Relaxed structures from a DFT study of gaseous BCl(NMe3); name: chloro(trimethylamine)boron

They can include metastable forms and fragments. An ion may have rearranged or come apart. Learned potentials proposed many of the starting structures.

The neutral form of BCl(NMe3) (1 B, 3 C, 1 Cl, 9 H and 1 N atoms, singlet), relaxed in ωB97X-D3(BJ):
15
pbc="F F F"
B 0.628 -1.586 -0.859
Cl -0.922 -2.191 -1.604
C -0.832 -0.471 1.01
N 0.128 -0.144 -0.067
C -0.446 0.826 -1.026
C 1.364 0.421 0.527
H -1.777 -0.803 0.567
H -0.999 0.412 1.647
H -0.413 -1.288 1.615
H -1.4 0.443 -1.404
H 0.252 0.942 -1.867
H -0.595 1.8 -0.533
H 1.127 1.351 1.068
H 1.801 -0.324 1.203
H 2.085 0.612 -0.277

The cation of BCl(NMe3) (1 B, 3 C, 1 Cl, 9 H and 1 N atoms, charge +1, doublet), relaxed in ωB97X-D3(BJ):
15
pbc="F F F"
B 0.23 -1.418 -0.973
Cl 0.474 -2.924 -0.259
C -0.977 -0.335 0.95
N -0.002 -0.128 -0.177
C -0.513 0.944 -1.101
C 1.345 0.278 0.372
H -1.932 -0.686 0.537
H -1.122 0.626 1.461
H -0.573 -1.079 1.646
H -1.48 0.627 -1.513
H 0.207 1.086 -1.916
H -0.632 1.874 -0.528
H 1.229 1.244 0.881
H 1.689 -0.487 1.079
H 2.057 0.377 -0.459
